Relaxed structures from a DFT study of one Ir atom on free-standing monolayer h-BN with a Stone-Wales defect

They can include metastable forms and reference structures, such as a clean host or a free molecule. Learned potentials proposed many of the starting structures, and made any amorphous part.

A slab (B36IrN36, net moment 3 μB), relaxed in r2SCAN+rVV10:
73
Lattice="14.9964 0 0 -7.4982 12.9873 0 0 0 14" pbc="T T F"
N 4.279 10.346 5.865
B 5.526 11.001 5.893
N 5.602 12.434 5.944
N 5.578 8.185 5.97
B 4.321 8.918 5.991
B 6.836 8.876 5.992
N 6.779 10.287 6.001
B 3.081 11.137 6.038
N 8.117 8.225 6.13
N 3.144 12.587 6.136
B 11.937 0.281 6.156
B 5.621 6.783 6.242
N 3.079 8.255 6.22
B 9.339 9.002 6.245
N 1.824 10.447 6.176
B 9.394 0.328 6.309
N 6.89 6.079 6.307
B 8.144 6.791 6.25
B 1.837 9.007 6.288
N -5.71 10.456 6.319
B 0.582 11.183 6.312
B 6.972 12.577 6.296
N 12.015 1.73 6.404
N 9.443 1.767 6.418
B 10.725 2.466 6.443
B 9.43 4.641 6.445
N 9.404 6.084 6.365
B 10.634 6.836 6.419
N -4.398 8.289 6.362
B -3.177 9.054 6.443
N -0.682 10.486 6.404
B 7.946 11.043 6.426
N 0.614 12.623 6.36
B 6.855 0.358 6.508
B 8.178 2.491 6.505
N 8.174 3.931 6.488
N 10.698 3.916 6.498
B 6.913 4.654 6.499
N 4.379 6.119 6.506
B 3.126 6.854 6.513
N -1.917 8.328 6.524
N 0.591 8.32 6.494
B -0.667 9.045 6.474
N -3.213 10.512 6.457
B -1.944 11.215 6.468
B -4.491 11.25 6.485
N -1.93 12.657 6.547
N 0.234 0.725 6.572
N 6.905 1.795 6.59
B 13.26 2.484 6.635
B 11.932 4.662 6.604
N -3.107 6.117 6.565
B -1.886 6.883 6.624
B 4.304 0.4 6.714
N 5.663 3.967 6.705
B 0.62 6.898 6.718
N -4.501 12.716 6.662
N -0.347 1.972 6.787
B 5.661 2.525 6.752
N -1.798 3.945 6.763
B 4.419 4.714 6.784
N -0.632 6.182 6.798
N 1.891 6.202 6.821
N 4.402 1.837 6.924
B -0.595 4.751 6.954
B 1.783 0.554 7.083
N 3.19 4.061 7.115
B 1.939 4.806 7.112
B 3.214 2.619 7.197
B 0.777 2.74 7.241
N 0.677 4.141 7.27
N 1.976 1.97 7.421
Ir -7.143 12.377 8.135

A slab (B36IrN36, net moment 3 μB), relaxed in r2SCAN+rVV10:
73
Lattice="14.9964 0 0 -7.4982 12.9873 0 0 0 14" pbc="T T F"
N 0.64 4.049 5.398
B 1.899 4.741 5.44
N 1.928 1.908 5.502
B 0.703 2.642 5.506
B 3.174 2.575 5.546
N 3.155 4.009 5.456
B -0.625 4.693 5.627
B 4.4 4.697 5.628
N 1.87 6.167 5.571
N -0.648 6.138 5.701
N 4.378 6.13 5.714
B 0.602 6.865 5.693
B 3.121 6.859 5.72
N -0.413 1.818 5.817
N 4.362 1.801 5.786
B 5.628 2.501 5.837
N -1.819 3.884 5.823
N 5.636 3.945 5.754
B 6.89 4.646 5.88
B 11.914 4.617 5.927
N -3.119 6.078 5.927
N 6.876 6.086 5.937
B -1.899 6.846 5.862
B 5.623 6.817 5.908
N 0.582 8.299 5.854
N 3.094 8.281 5.919
B 4.254 0.367 5.994
B 1.708 0.581 5.975
N 6.869 1.776 5.995
B 13.231 2.408 5.98
B 8.143 2.476 6.034
N 8.143 3.917 5.971
N 10.666 3.893 6.021
B 9.403 4.623 6.004
N 9.383 6.07 6.027
B 10.623 6.802 6.021
N -1.926 8.295 5.954
B -0.676 9.017 5.954
B 1.837 9.004 5.966
B 6.818 0.337 6.073
B 10.687 2.447 6.133
B 8.125 6.791 6.068
N 5.595 8.238 6.105
N -4.404 8.254 6.103
B -3.182 9.019 6.076
B 4.34 8.962 6.135
N 1.826 10.436 6.134
N -3.227 10.478 6.141
N -0.696 10.459 6.055
B -1.961 11.183 6.092
B 0.57 11.162 6.116
N -1.97 12.628 6.079
N -4.573 12.676 6.132
B 9.361 0.313 6.217
N 0.22 0.531 6.177
N 11.965 1.712 6.235
N 9.402 1.754 6.15
N 0.582 12.603 6.153
N 8.102 8.221 6.253
B 9.342 8.958 6.283
B 3.083 11.13 6.305
B -4.504 11.202 6.29
B 6.834 8.916 6.353
N 4.316 10.376 6.383
N 3.11 12.573 6.36
B 11.893 0.272 6.496
N -5.687 10.393 6.522
B 5.543 11.04 6.714
N 6.799 10.295 6.75
N 5.544 12.474 6.89
B 8.078 10.882 7.129
B 6.93 12.826 7.155
Ir -6.923 12.212 8.602

A slab (B36IrN36, net moment 1 μB), relaxed in r2SCAN+rVV10:
73
Lattice="14.9964 0 0 -7.4982 12.9873 0 0 0 14" pbc="T T F"
N 6.769 10.25 5.863
B 5.535 11.002 5.963
B 7.924 11.088 6.047
N 5.66 12.435 6.043
B 6.824 8.867 6.116
N 4.29 10.351 6.123
B 7.109 12.569 6.121
N -5.72 10.48 6.185
B 11.98 0.276 6.291
N 5.577 8.19 6.304
N 8.113 8.224 6.263
B 4.328 8.932 6.324
B 9.331 8.996 6.292
B 3.096 11.141 6.299
N 3.17 12.59 6.334
B 9.415 0.332 6.496
N 0.29 0.722 6.476
N 12.025 1.733 6.497
B 8.143 6.796 6.474
N -4.404 8.301 6.462
B -3.178 9.061 6.549
N -3.217 10.521 6.528
N 1.836 10.456 6.468
B 0.59 11.191 6.543
B -4.489 11.258 6.451
N 9.451 1.772 6.585
B 10.737 2.466 6.576
N 10.703 3.918 6.64
B 9.436 4.644 6.635
N 6.895 6.09 6.622
N 9.406 6.09 6.551
B 5.625 6.799 6.61
B 10.635 6.841 6.561
N 3.09 8.275 6.606
B 1.845 9.021 6.617
N -0.681 10.495 6.604
B -1.944 11.222 6.606
N 0.624 12.631 6.554
B 6.863 0.366 6.687
B 8.187 2.495 6.706
B 13.277 2.476 6.7
N 8.179 3.936 6.717
B 11.939 4.662 6.732
N -3.105 6.123 6.701
N -1.921 8.337 6.686
B -0.667 9.053 6.69
N -4.525 12.734 6.65
N -1.933 12.665 6.692
B 4.308 0.412 6.837
N 6.91 1.801 6.792
N -0.336 1.945 6.798
B 6.919 4.661 6.786
B -1.887 6.889 6.789
N 0.591 8.332 6.78
N -1.791 3.941 6.868
N 4.388 6.138 6.902
B 3.132 6.872 6.893
B 1.732 0.626 6.973
B 5.667 2.528 6.976
N 5.669 3.971 6.998
N -0.637 6.188 6.995
B 0.617 6.906 6.989
N 4.398 1.835 7.094
B -0.602 4.75 7.103
B 4.425 4.721 7.11
N 1.886 6.21 7.14
B 0.749 2.726 7.302
B 3.204 2.617 7.354
N 0.659 4.124 7.42
N 3.185 4.056 7.374
B 1.926 4.798 7.359
N 1.955 1.967 7.45
Ir -6.319 11.811 8.137

A slab (B36IrN36, net moment 3 μB), relaxed in r2SCAN+rVV10:
73
Lattice="14.9964 0 0 -7.4982 12.9873 0 0 0 14" pbc="T T F"
Ir -6.621 12.722 5.832
B 8.146 11.013 6.863
B 6.818 12.912 6.903
N 5.476 12.503 6.986
N 6.845 10.372 7.099
B 5.552 11.069 7.137
N -5.639 10.422 7.412
B 11.86 0.298 7.455
B 6.872 8.969 7.455
N 4.333 10.4 7.463
N 8.13 8.258 7.572
B 9.376 8.985 7.597
B 3.098 11.15 7.605
N 3.104 12.593 7.606
B 1.75 0.517 7.652
N 11.96 1.729 7.748
N 5.629 8.275 7.67
B 4.366 8.985 7.675
B -4.441 11.206 7.707
B 9.367 0.334 7.771
N 9.414 1.775 7.826
B 10.69 2.472 7.831
N 9.402 6.098 7.83
B 8.149 6.824 7.753
N -4.375 8.274 7.793
N 1.851 10.453 7.786
N 0.604 12.618 7.847
B 4.301 0.369 7.944
B 6.846 0.353 7.911
N 6.895 1.795 7.937
N 1.942 1.942 7.862
B 8.159 2.501 7.897
N 8.162 3.944 7.905
N 10.677 3.919 7.902
B 6.912 4.675 7.929
B 9.418 4.652 7.882
N 6.901 6.116 7.851
B 5.653 6.849 7.856
B 10.645 6.826 7.858
N 3.125 8.302 7.892
B -3.148 9.027 7.863
B 1.865 9.019 7.895
N -3.178 10.478 7.852
N -0.659 10.47 7.923
B -1.921 11.192 7.912
B 0.598 11.178 7.855
N -1.925 12.634 7.93
N -4.49 12.654 7.876
N 0.08 0.504 7.995
N 4.392 1.819 7.982
B 13.219 2.442 7.953
B 5.65 2.523 7.987
B 3.186 2.596 7.994
N -1.811 3.913 8.032
N 5.66 3.97 8.008
B 11.924 4.644 7.961
N -3.099 6.1 7.953
N 4.407 6.155 8.017
B -1.874 6.86 8.008
B 3.151 6.878 8.025
N -1.894 8.306 7.961
N 0.613 8.313 8.004
B -0.645 9.029 7.966
N -0.425 1.851 8.106
B 0.743 2.668 8.061
N 3.175 4.028 8.119
B -0.599 4.712 8.12
B 4.424 4.719 8.064
B 1.93 4.759 8.149
N -0.621 6.152 8.102
N 1.901 6.184 8.129
B 0.631 6.878 8.089
N 0.678 4.068 8.168

A slab (B36IrN36, net moment 3 μB), relaxed in r2SCAN+rVV10:
73
Lattice="14.9964 0 0 -7.4982 12.9873 0 0 0 14" pbc="T T F"
Ir -6.897 12.23 5.396
B 6.957 12.845 6.841
B 8.108 10.903 6.872
N 5.574 12.495 7.114
N 6.83 10.317 7.257
B 5.574 11.061 7.294
B 11.924 0.294 7.508
N -5.655 10.415 7.478
N 4.348 10.398 7.628
N 3.142 12.596 7.647
B 6.866 8.939 7.657
B 9.373 8.981 7.72
B -4.472 11.225 7.709
B 3.115 11.153 7.705
B 9.392 0.335 7.79
N 0.253 0.556 7.81
N 11.996 1.734 7.767
N 8.133 8.243 7.755
B 6.85 0.36 7.933
N 9.434 1.776 7.856
B 10.719 2.469 7.871
B 8.157 6.814 7.941
N -4.371 8.277 7.899
N 5.627 8.261 7.909
B -3.15 9.041 7.925
B 4.372 8.985 7.878
N -3.195 10.5 7.86
N -0.664 10.481 7.949
N 1.858 10.458 7.876
B -1.929 11.205 7.91
B 0.602 11.184 7.891
N 0.614 12.625 7.854
N -4.541 12.698 7.865
N -1.938 12.65 7.925
B 4.286 0.389 8.008
B 1.741 0.604 8.016
N 6.901 1.798 8.013
B 13.263 2.431 8.018
B 8.175 2.498 7.974
N 8.175 3.939 8.038
N 10.698 3.915 7.983
B 9.435 4.646 8.003
N 9.415 6.092 7.98
B 10.655 6.825 7.983
N -1.894 8.318 8.048
B 1.869 9.026 8.044
B 11.946 4.639 8.075
B 6.922 4.668 8.131
N -3.086 6.1 8.075
N 6.908 6.108 8.076
B 5.655 6.839 8.106
B -1.866 6.868 8.14
N 3.126 8.303 8.094
B -0.644 9.039 8.05
N -0.381 1.841 8.175
N 4.394 1.823 8.219
B 5.66 2.523 8.171
N -1.787 3.907 8.177
N 0.614 8.322 8.153
N 5.668 3.967 8.257
N -0.617 6.16 8.303
N 4.41 6.153 8.299
B 0.634 6.887 8.314
B 3.153 6.881 8.292
B -0.593 4.715 8.374
B 4.432 4.719 8.384
N 1.902 6.19 8.438
N 1.959 1.931 8.492
B 3.205 2.597 8.456
B 0.735 2.664 8.49
N 3.187 4.031 8.551
N 0.672 4.071 8.604
B 1.93 4.763 8.566

A slab (B36IrN36, net moment 3 μB), relaxed in r2SCAN+rVV10:
73
Lattice="14.9964 0 0 -7.4982 12.9873 0 0 0 14" pbc="T T F"
B 4.38 0.362 5.941
B 6.874 0.362 5.909
B 9.37 0.362 5.913
N 4.375 1.806 5.94
N 6.873 1.805 5.917
N 9.371 1.804 5.926
B 5.624 2.527 5.926
B 8.122 2.526 5.924
B 10.62 2.526 5.946
N 3.125 3.972 5.93
N 5.623 3.97 5.924
N 8.122 3.969 5.934
N 10.62 3.969 5.947
B -0.627 4.692 5.948
B 1.874 4.692 5.932
B 4.374 4.692 5.922
B 6.873 4.691 5.931
B 9.371 4.691 5.944
B 11.869 4.691 5.949
N -3.126 6.133 5.942
N -0.626 6.134 5.929
N 1.873 6.134 5.915
N 4.372 6.134 5.916
N 6.872 6.133 5.939
B -1.876 6.855 5.932
B 0.623 6.855 5.915
B 3.123 6.855 5.91
B 5.622 6.853 5.928
N -1.875 8.297 5.925
N 0.623 8.297 5.903
N 3.122 8.297 5.902
N 5.62 8.295 5.932
B -3.125 9.018 5.943
B -0.626 9.019 5.909
B 1.872 9.019 5.898
B 4.371 9.017 5.915
N -3.123 10.461 5.94
N -0.626 10.462 5.903
N 1.872 10.462 5.894
N 4.369 10.46 5.916
B -1.874 11.184 5.918
B 0.623 11.184 5.898
B 3.12 11.183 5.906
N -1.872 12.627 5.915
N 0.624 12.627 5.901
N 3.119 12.626 5.915
B 11.864 0.361 5.952
N -0.63 1.814 6.021
N 1.878 1.815 5.989
N 11.869 1.805 5.968
B 0.624 2.531 5.991
B 3.128 2.532 5.952
B 13.116 2.531 5.984
N -1.877 3.972 5.958
N 0.624 3.971 5.952
N 9.371 6.133 5.953
B 8.122 6.854 5.959
B 10.621 6.853 5.951
N -4.373 8.295 5.96
N 8.121 8.296 5.986
B 6.868 9.014 5.973
B 9.374 9.014 5.994
N -5.617 10.455 6.028
N 6.863 10.454 5.999
B -4.37 11.181 5.983
B 5.616 11.18 5.963
N -4.363 12.626 5.974
N 5.61 12.624 5.978
B 1.904 0.378 6.08
B 14.34 0.375 6.101
B 8.119 11.153 6.124
N -6.872 12.631 6.072
Ir -6.876 12.598 8.106

A slab (B36IrN36, net moment 3 μB), relaxed in r2SCAN+rVV10:
73
Lattice="14.9964 0 0 -7.4982 12.9873 0 0 0 14" pbc="T T F"
B 4.374 0.36 5.945
B 6.872 0.36 5.931
B 9.369 0.36 5.945
N 6.872 1.803 5.941
B 5.624 2.525 5.948
B 8.12 2.525 5.948
N 5.623 3.968 5.948
N 8.121 3.968 5.948
B 6.872 4.69 5.942
N -3.127 6.136 5.921
N -0.626 6.137 5.911
N 1.874 6.136 5.92
N 4.373 6.133 5.93
N 6.872 6.132 5.933
N 9.371 6.133 5.931
B -1.877 6.856 5.907
B 0.624 6.856 5.907
B 3.124 6.855 5.918
B 5.622 6.853 5.927
B 8.121 6.853 5.927
B 10.62 6.855 5.919
N -4.375 8.297 5.909
N -1.876 8.299 5.896
N 0.623 8.299 5.896
N 3.122 8.297 5.908
N 5.622 8.296 5.921
N 8.122 8.296 5.922
B -3.126 9.019 5.903
B -0.626 9.019 5.896
B 1.873 9.019 5.902
B 4.372 9.016 5.916
B 6.872 9.016 5.928
B 9.372 9.016 5.917
N -5.623 10.458 5.926
N -3.125 10.462 5.91
N -0.626 10.462 5.902
N 1.872 10.462 5.909
N 4.37 10.458 5.925
N 6.872 10.458 5.944
B -4.374 11.182 5.927
B -1.876 11.183 5.912
B 0.623 11.183 5.912
B 3.122 11.182 5.926
B 5.619 11.176 5.949
N -4.373 12.625 5.948
N -1.875 12.626 5.927
N 0.623 12.626 5.926
N 3.121 12.625 5.947
B 1.877 0.357 5.989
B 11.866 0.357 5.988
N 1.883 1.801 6.023
N 4.376 1.803 5.958
N 9.368 1.803 5.958
N 11.861 1.801 6.024
B 3.129 2.526 5.987
B 10.615 2.526 5.988
N -1.879 3.98 5.986
N 0.626 3.98 5.984
N 3.124 3.969 5.973
N 10.619 3.969 5.975
B -0.626 4.697 5.958
B 1.876 4.695 5.959
B 4.373 4.69 5.95
B 9.371 4.69 5.951
B 11.868 4.695 5.96
B 8.124 11.176 5.95
N -6.868 12.616 5.985
N 5.615 12.616 5.984
B 14.37 0.325 6.079
N -0.626 1.799 6.071
B 0.65 2.543 6.111
B 13.094 2.543 6.113
Ir -0.628 1.831 8.104

A slab (B36IrN36, net moment 3 μB), relaxed in r2SCAN+rVV10:
73
Lattice="14.9964 0 0 -7.4982 12.9873 0 0 0 14" pbc="T T F"
B 6.874 0.36 5.925
B 9.371 0.361 5.918
B 11.869 0.361 5.936
N 6.875 1.803 5.943
N 9.371 1.804 5.926
N 11.867 1.804 5.938
B 8.122 2.526 5.938
B 10.619 2.526 5.931
N -1.879 3.97 5.944
N 8.121 3.969 5.947
N 10.619 3.969 5.933
B -0.631 4.696 5.937
B 9.37 4.69 5.938
B 11.868 4.691 5.932
N -3.127 6.134 5.92
N -0.628 6.137 5.91
N 1.873 6.136 5.926
N 4.373 6.136 5.948
N 9.371 6.133 5.937
B -1.878 6.856 5.909
B 0.622 6.857 5.909
B 3.123 6.857 5.929
B 5.623 6.856 5.943
B 8.121 6.854 5.942
B 10.62 6.854 5.927
N -4.376 8.297 5.926
N -1.876 8.298 5.901
N 0.623 8.299 5.897
N 3.123 8.299 5.914
N 5.622 8.298 5.933
N 8.121 8.297 5.942
B -3.126 9.017 5.913
B -0.627 9.019 5.897
B 1.873 9.02 5.903
B 4.372 9.019 5.923
B 6.871 9.017 5.941
B 9.371 9.018 5.942
N -3.124 10.459 5.916
N -0.625 10.462 5.897
N 1.873 10.462 5.902
N 4.372 10.462 5.923
N 6.87 10.459 5.949
B -4.372 11.178 5.95
B -1.875 11.182 5.91
B 0.624 11.183 5.902
B 3.122 11.184 5.914
B 5.621 11.182 5.942
N -1.873 12.625 5.923
N 0.624 12.626 5.91
N 3.122 12.626 5.919
B 4.378 0.357 5.968
B 14.366 0.359 5.99
N -0.637 1.803 5.995
N 4.383 1.8 6.007
B 5.628 2.525 5.98
B 13.113 2.527 5.959
N 0.618 3.98 5.964
N 3.125 3.979 6.013
N 5.623 3.969 5.986
B 1.872 4.696 5.968
B 4.375 4.695 5.984
B 6.872 4.69 5.961
N 6.872 6.133 5.95
N -5.625 10.46 5.961
B 8.119 11.177 5.976
N -6.882 12.618 6.013
N -4.367 12.617 5.977
N 5.62 12.626 5.952
B 1.876 0.328 6.098
N 1.868 1.804 6.069
B 0.594 2.545 6.075
B 3.15 2.541 6.121
Ir 1.905 1.806 8.103

A slab (B36IrN36, net moment 3 μB), relaxed in r2SCAN+rVV10:
73
Lattice="14.9964 0 0 -7.4982 12.9873 0 0 0 14" pbc="T T F"
B 6.857 0.349 5.948
B 9.354 0.349 5.929
B 11.852 0.349 5.938
N 9.355 1.792 5.939
B 8.107 2.514 5.944
B 10.603 2.514 5.949
N 8.106 3.957 5.942
B 4.359 4.684 5.944
B 6.856 4.679 5.939
B 9.355 4.678 5.942
N -3.143 6.121 5.945
N -0.644 6.125 5.939
N 1.856 6.125 5.916
N 4.357 6.125 5.908
N 6.856 6.122 5.92
N 9.355 6.121 5.934
B -1.894 6.844 5.935
B 0.606 6.845 5.919
B 3.107 6.845 5.903
B 5.607 6.844 5.907
B 8.105 6.842 5.922
B 10.604 6.842 5.936
N -4.392 8.285 5.931
N -1.893 8.286 5.924
N 0.606 8.287 5.906
N 3.106 8.287 5.891
N 5.605 8.286 5.897
N 8.105 8.285 5.917
B -3.142 9.005 5.931
B -0.643 9.008 5.916
B 1.856 9.008 5.898
B 4.356 9.007 5.894
B 6.855 9.005 5.907
B 9.355 9.005 5.931
N -5.642 10.447 5.947
N -3.141 10.447 5.941
N 6.853 10.447 5.913
N -0.643 10.45 5.921
N 1.856 10.451 5.903
N 4.355 10.45 5.899
B -1.892 11.171 5.941
B 0.607 11.172 5.917
B 3.105 11.172 5.906
B 5.604 11.17 5.914
B 8.102 11.165 5.943
N 0.607 12.615 5.929
N 3.105 12.614 5.921
N 5.603 12.613 5.935
B 4.36 0.347 5.997
B 14.348 0.346 5.979
N -0.654 1.788 6.025
N 4.366 1.791 6.018
N 6.859 1.792 5.954
N 11.851 1.791 5.957
B 5.612 2.515 5.978
B 13.098 2.514 5.993
N -1.894 3.958 5.991
N 0.605 3.969 6.009
N 3.11 3.969 5.971
N 5.608 3.958 5.959
N 10.604 3.957 5.953
B -0.645 4.684 5.981
B 1.857 4.685 5.964
B 11.854 4.678 5.963
B -4.39 11.165 5.964
N -6.899 12.605 5.974
N -4.386 12.606 6.003
N -1.891 12.614 5.959
B 1.854 0.314 6.079
N 1.86 1.788 6.076
B 0.581 2.53 6.133
B 3.133 2.533 6.099
Ir 1.829 1.843 8.109

A slab (B36IrN36, net moment 3 μB), relaxed in r2SCAN+rVV10:
73
Lattice="14.9964 0 0 -7.4982 12.9873 0 0 0 14" pbc="T T F"
N -6.878 12.425 5.689
B 8.123 10.993 5.914
B 1.9 0.123 5.985
N -5.591 10.364 6.004
N -4.298 12.599 6.023
N 6.841 10.373 6.062
B -4.337 11.125 6.079
B 14.382 0.093 6.189
B 5.592 11.137 6.173
N 5.57 12.61 6.186
B 6.855 8.943 6.296
B 9.386 8.938 6.269
N -3.115 10.44 6.34
N 8.12 8.238 6.368
N 4.362 10.448 6.389
N -4.366 8.253 6.457
N 5.609 8.257 6.478
B -3.123 8.997 6.469
B 4.367 9.003 6.493
B -1.885 11.199 6.512
B 4.327 0.384 6.633
B 8.118 6.807 6.621
N -1.878 8.308 6.635
N 3.121 8.312 6.642
B -0.631 9.041 6.637
B 1.874 9.043 6.645
N -0.633 10.486 6.587
N 1.876 10.487 6.602
B 3.129 11.201 6.551
N -1.908 12.644 6.65
B 11.909 0.383 6.703
N 6.862 6.099 6.749
N 9.373 6.1 6.747
B 5.612 6.825 6.693
B 10.625 6.823 6.688
N 0.621 8.334 6.716
B 0.621 11.204 6.656
N 3.148 12.644 6.692
B 6.851 0.363 6.816
B 9.383 0.364 6.831
B -1.884 6.879 6.834
B 3.125 6.881 6.835
N 0.619 12.64 6.771
B 6.853 4.659 6.924
B 9.378 4.661 6.925
N -3.124 6.134 6.87
N 4.364 6.135 6.866
B 0.62 6.906 6.922
N 6.834 1.795 6.954
N 9.394 1.797 6.962
B 8.114 2.507 6.972
N 8.116 3.948 6.96
N -0.637 6.202 7.02
N 1.878 6.205 7.022
N 4.25 1.771 7.105
N 11.97 1.783 7.115
B 5.548 2.496 7.052
B 10.677 2.503 7.058
N 5.592 3.949 7.052
N 10.639 3.953 7.055
B 4.353 4.702 7.083
B 11.881 4.701 7.089
Ir 0.757 0.708 7.414
N -1.874 4.027 7.36
N 3.113 4.032 7.359
B -0.641 4.805 7.367
B 1.882 4.809 7.371
B 13.187 2.574 7.544
B 3.048 2.583 7.588
N 0.621 4.21 7.673
N -0.601 2.079 8.171
B 0.626 2.876 8.164
N 1.87 2.134 8.311

A slab (B36IrN36, net moment 3 μB), relaxed in r2SCAN+rVV10:
73
Lattice="14.9964 0 0 -7.4982 12.9873 0 0 0 14" pbc="T T F"
Ir -0.636 1.819 5.896
B 14.37 0.326 7.916
N -0.625 1.8 7.93
B 0.65 2.544 7.895
B 13.095 2.543 7.886
B 1.877 0.357 8.009
B 11.867 0.357 8.014
N 1.883 1.801 7.977
N 4.376 1.803 8.041
N 9.368 1.803 8.041
N 11.861 1.801 7.976
B 3.129 2.526 8.013
B 8.12 2.526 8.05
B 10.615 2.526 8.011
N -1.879 3.98 8.012
N 0.627 3.98 8.019
N 3.125 3.97 8.028
N 8.121 3.968 8.049
N 10.62 3.969 8.022
B -0.626 4.697 8.041
B 1.877 4.696 8.044
B 9.371 4.69 8.046
B 11.868 4.695 8.037
B 8.125 11.176 8.047
N -6.868 12.617 8.011
N -4.373 12.625 8.049
N 5.615 12.616 8.018
B 4.375 0.36 8.052
B 6.872 0.361 8.067
B 9.37 0.36 8.056
N 6.872 1.804 8.058
B 5.624 2.526 8.05
N 5.623 3.968 8.051
B 4.374 4.69 8.05
B 6.872 4.69 8.056
N -3.127 6.136 8.075
N -0.626 6.137 8.087
N 1.875 6.136 8.081
N 4.373 6.133 8.07
N 6.872 6.132 8.065
N 9.371 6.133 8.065
B -1.877 6.857 8.089
B 0.625 6.857 8.093
B 3.124 6.855 8.083
B 5.623 6.854 8.073
B 8.122 6.854 8.07
B 10.62 6.855 8.077
N -4.375 8.297 8.088
N -1.876 8.299 8.101
N 0.624 8.299 8.104
N 3.123 8.297 8.094
N 5.622 8.296 8.079
N 8.122 8.296 8.075
B -3.126 9.019 8.093
B -0.626 9.02 8.102
B 1.873 9.019 8.098
B 4.372 9.017 8.085
B 6.872 9.017 8.071
B 9.372 9.017 8.079
N -5.623 10.458 8.071
N -3.125 10.462 8.087
N -0.626 10.462 8.096
N 1.873 10.462 8.092
N 4.37 10.458 8.078
N 6.872 10.459 8.055
B -4.374 11.182 8.069
B -1.876 11.183 8.085
B 0.623 11.183 8.088
B 3.122 11.182 8.076
B 5.62 11.176 8.052
N -1.875 12.626 8.071
N 0.623 12.626 8.073
N 3.121 12.625 8.055

A slab (B36IrN36, net moment 3 μB), relaxed in r2SCAN+rVV10:
73
Lattice="14.9964 0 0 -7.4982 12.9873 0 0 0 14" pbc="T T F"
Ir -6.831 12.643 5.9
B 1.901 0.377 7.887
B 14.338 0.373 7.909
B 8.116 11.151 7.898
N -6.876 12.627 7.932
B 4.379 0.361 8.043
B 11.863 0.361 8.046
N -0.63 1.812 7.973
N 1.878 1.816 8
N 4.375 1.805 8.046
N 11.868 1.804 8.024
B 0.626 2.53 8.001
B 3.127 2.531 8.038
B 10.619 2.526 8.041
B 13.116 2.53 8.005
N -1.878 3.971 8.024
N 0.623 3.971 8.037
N 10.62 3.969 8.035
B -0.627 4.691 8.036
B 9.37 4.69 8.041
B 11.869 4.691 8.031
N -3.126 6.133 8.035
N 9.371 6.132 8.032
B -1.876 6.854 8.046
B 8.121 6.853 8.035
B 10.621 6.853 8.03
N -4.374 8.295 8.023
N 8.121 8.295 8.015
B -3.125 9.018 8.039
B 6.868 9.013 8.037
B 9.373 9.013 8
N -5.619 10.455 7.97
N -3.124 10.46 8.043
N 6.862 10.453 8.019
B -4.37 11.183 8.005
B 5.615 11.18 8.048
N -4.362 12.625 8.007
N 5.609 12.623 8.029
B 6.873 0.361 8.079
B 9.369 0.361 8.08
N 6.873 1.804 8.073
N 9.37 1.804 8.064
B 5.623 2.526 8.064
B 8.121 2.526 8.065
N 3.124 3.972 8.064
N 5.623 3.969 8.069
N 8.121 3.968 8.055
B 1.874 4.691 8.059
B 4.373 4.691 8.073
B 6.872 4.69 8.062
N -0.627 6.133 8.052
N 1.872 6.133 8.076
N 4.372 6.133 8.083
N 6.871 6.132 8.058
B 0.623 6.854 8.071
B 3.122 6.854 8.087
B 5.621 6.852 8.073
N -1.876 8.297 8.054
N 0.623 8.297 8.084
N 3.121 8.296 8.097
N 5.619 8.294 8.074
B -0.627 9.018 8.074
B 1.872 9.018 8.095
B 4.37 9.017 8.089
N -0.626 10.461 8.082
N 1.871 10.461 8.1
N 4.369 10.46 8.089
B -1.874 11.183 8.066
B 0.623 11.183 8.092
B 3.12 11.183 8.093
N -1.872 12.626 8.071
N 0.623 12.626 8.089
N 3.118 12.626 8.082

A slab (B36IrN36, net moment 3 μB), relaxed in r2SCAN+rVV10:
73
Lattice="14.9964 0 0 -7.4982 12.9873 0 0 0 14" pbc="T T F"
N -0.575 1.982 5.771
B 0.652 2.736 5.864
N -0.164 0.607 5.977
N 0.659 4.132 5.992
N 1.847 1.936 6.099
B 13.153 2.521 6.198
N -1.851 3.982 6.238
B -0.62 4.762 6.191
B 1.917 4.763 6.295
B 1.195 0.732 6.443
N 3.141 3.988 6.429
N -0.61 6.175 6.43
B 3.119 2.537 6.457
B 11.898 4.671 6.466
N 1.909 6.178 6.519
N 11.962 1.752 6.602
B 10.681 2.478 6.645
N 10.658 3.926 6.57
B 4.389 4.685 6.642
N -3.101 6.11 6.587
B -1.862 6.859 6.595
B 0.647 6.884 6.559
N 5.622 3.936 6.726
N 8.14 3.929 6.741
B 9.4 4.641 6.688
B 3.153 6.867 6.735
N 4.314 1.778 6.806
N 9.41 1.777 6.788
B 5.598 2.489 6.792
B 8.139 2.488 6.787
B 6.884 4.647 6.77
N 4.394 6.125 6.754
N 9.395 6.084 6.765
B 10.647 6.807 6.752
N -1.854 8.286 6.771
N 0.647 8.308 6.764
B -0.608 9.017 6.825
B 6.864 0.339 6.927
B 9.397 0.34 6.909
N 6.867 1.78 6.853
N 6.888 6.09 6.852
B 5.645 6.827 6.9
B 8.143 6.799 6.897
N -4.344 8.237 6.906
N 3.148 8.293 6.921
B -3.103 8.98 6.909
B 1.897 9.019 6.907
N -0.609 10.455 6.939
N 0.635 12.616 6.943
B 11.925 0.338 7.012
N -3.096 10.412 7.049
N 1.896 10.457 7.013
B -1.866 11.166 7.007
B 0.642 11.175 6.966
N -1.893 12.613 7.01
N 3.157 12.616 7.03
B 4.316 0.332 7.083
N 8.142 8.233 7.077
N 5.644 8.262 7.084
B 9.407 8.926 7.092
B 4.395 8.992 7.099
B 3.149 11.171 7.117
B 6.898 8.962 7.213
B 14.435 0.07 7.278
N -5.573 10.339 7.312
N 4.387 10.426 7.254
B -4.331 11.109 7.274
B 5.624 11.133 7.448
N -4.343 12.535 7.444
N 6.899 10.398 7.472
N 5.596 12.581 7.464
B 8.197 11.024 7.607
Ir -6.268 12.85 8.229
